Relaxed surfaces of BaCaTi2O6 (Amm2)

Miller indices refer to the conventional cell with roughly a = 7.8 Å, b = 5.6 Å, c = 5.6 Å. A slab's termination, or an adsorbate's site, needn't be the most stable one. Unless it was free, the lattice is the bulk crystal's, which may come from another functional.

A (010) slab (4 Ba, 4 Ca, 24 O and 8 Ti atoms), relaxed in r2SCAN with the first 20 atoms held:
40
Lattice="5.6348 0 0 0 7.7967 0 0 0 25.5679" pbc="T T F"
Ba 2.804 0 10.69
O 5.555 0 10.69
Ti 0.062 2.012 10.69
Ca 3.031 3.898 10.69
O 5.447 3.898 10.69
Ti 0.062 5.785 10.69
O 1.289 2.053 12.084
O 4.106 2.053 12.087
O 1.289 5.744 12.084
O 4.106 5.744 12.087
O 2.737 0 13.481
Ba 5.621 0 13.481
Ti 2.88 2.012 13.481
Ca 0.214 3.898 13.481
O 2.63 3.898 13.481
Ti 2.88 5.785 13.481
O 1.289 2.053 14.878
O 4.106 2.053 14.874
O 1.289 5.744 14.878
O 4.106 5.744 14.874
O 2.414 3.898 7.432
O 2.692 0 7.593
Ba 5.53 0 7.904
Ti 2.736 2.039 7.885
Ti 2.736 5.758 7.885
Ca 0.094 3.898 8.284
O 4.15 2.171 8.987
O 4.15 5.626 8.987
O 1.251 2.017 9.087
O 1.251 5.78 9.087
O 5.596 3.898 15.935
O 5.594 0 16.24
Ti 0.001 1.981 16.45
Ti 0.001 5.816 16.45
Ca 2.767 3.898 16.865
Ba 2.796 0 16.966
O 4.196 2.21 17.52
O 4.196 5.587 17.52
O 1.379 2.154 17.562
O 1.379 5.643 17.562

A (011) slab (6 Ba, 6 Ca, 36 O and 12 Ti atoms), relaxed in r2SCAN with the first 24 atoms held:
60
Lattice="7.7967 0 0 0 7.9305 0 0 0 27.6953" pbc="T T F"
Ca 3.898 3.852 11.865
Ca 3.898 7.817 11.865
Ba 0 0.048 12.025
Ba 0 4.013 12.025
O 2.053 2.105 12.101
O 5.744 2.105 12.101
O 2.053 6.07 12.101
O 5.744 6.07 12.101
Ti 2.012 1.996 13.954
Ti 5.785 1.996 13.954
Ti 2.012 5.961 13.954
Ti 5.785 5.961 13.954
O 2.053 0.144 14.081
O 5.744 0.144 14.081
O 0 2.097 14.055
O 3.898 2.174 14.13
O 2.053 4.109 14.081
O 5.744 4.109 14.081
O 0 6.062 14.055
O 3.898 6.139 14.13
Ca 3.898 3.89 15.83
Ca 3.898 7.855 15.83
Ba 0 0.086 15.99
Ba 0 4.052 15.99
Ba 0 0.028 8.067
O 1.95 1.856 8.089
O 5.847 1.856 8.089
Ba 0 3.977 8.061
O 2.004 6.201 8.112
O 5.793 6.201 8.112
Ca 3.898 7.912 8.48
Ti 2.016 2.026 9.856
Ti 5.781 2.026 9.856
Ti 2.012 5.936 9.872
Ti 5.785 5.936 9.872
O 0 2.008 10.047
O 0 6.053 10.036
O 1.907 4.033 10.063
O 5.89 4.033 10.063
O 2.104 0.08 10.157
O 5.692 0.08 10.157
O 3.898 2.067 10.157
O 3.898 6.041 10.18
O 2.136 2.193 16.165
O 5.661 2.193 16.165
O 2.162 6.002 16.164
O 5.634 6.002 16.164
Ti 1.966 1.976 17.926
Ti 5.83 1.976 17.926
Ti 1.965 6.057 17.93
Ti 5.832 6.057 17.93
O 2.027 0.148 17.963
O 5.77 0.148 17.963
O 0 2.095 18.036
O 0 6.124 18.006
O 2.015 4.167 18.308
O 5.782 4.167 18.308
O 3.898 2.174 18.473
O 3.898 6.1 18.507
Ca 3.898 4.124 19.453

A (100) slab (2 Ba, 2 Ca, 12 O and 4 Ti atoms), relaxed in r2SCAN with the first 10 atoms held:
20
Lattice="3.9653 0 0 -0.0383 3.9651 0 0 0 29.3819" pbc="T T F"
O 0.067 1.9 11.632
O 2.028 3.879 11.632
Ti 1.919 2.026 11.674
O 2.02 1.926 13.685
Ba -0.029 3.955 13.685
O 0.067 1.9 15.738
Ti 1.919 2.026 15.697
O 2.028 3.879 15.738
Ca 3.813 0.15 17.584
O 2.097 1.85 17.584
O 0.072 1.908 7.919
O 2.02 3.875 7.919
Ti 1.898 2.047 7.978
Ca 3.851 0.114 9.584
O 2.082 1.865 9.76
O 0.064 1.892 19.462
Ti 1.945 2.001 19.512
O 2.036 3.883 19.462
O 2.034 1.913 21.44
Ba -0.021 3.948 21.401

A (120) slab (4 Ba, 4 Ca, 24 O and 8 Ti atoms), relaxed in r2SCAN with the first 18 atoms held:
40
Lattice="5.6348 0 0 2.8174 8.281 0 0 0 27.5485" pbc="T T F"
Ti 5.697 2.834 11.825
O 4.106 6.819 11.767
O 6.924 6.818 11.771
Ca 3.031 4.611 12.461
O 5.447 4.611 12.461
Ti 5.697 6.387 13.096
O 1.289 2.404 13.151
O 4.106 2.402 13.154
O 2.737 0 13.774
Ba 5.621 0 13.774
O 4.106 5.877 14.398
O 6.924 5.879 14.394
Ti 2.88 1.894 14.452
O 2.63 3.67 15.088
Ca 5.849 3.67 15.088
Ti 2.88 5.447 15.724
O 1.289 1.462 15.781
O 4.106 1.463 15.778
O 2.756 2.604 8.243
Ba 5.954 2.055 8.316
O 4.857 4.469 8.332
Ti 3.302 4.079 9.078
O 4.242 7.892 9.265
O 2.418 5.778 9.512
Ca 5.862 5.466 10.102
Ti 3.042 7.355 10.415
O 1.198 3.367 10.521
O 4.031 3.473 10.67
O 5.45 0.946 10.981
Ba 2.814 1.082 11.048
O 2.785 7.295 16.559
O 4.262 4.712 16.84
Ba 5.699 7.193 16.788
O 7.032 4.601 17.066
Ti 5.931 0.89 17.199
Ca 2.921 2.658 17.368
O 5.112 2.354 18.147
Ti 5.562 4.248 18.145
O 1.728 0.771 18.177
O 5.43 5.442 19.286
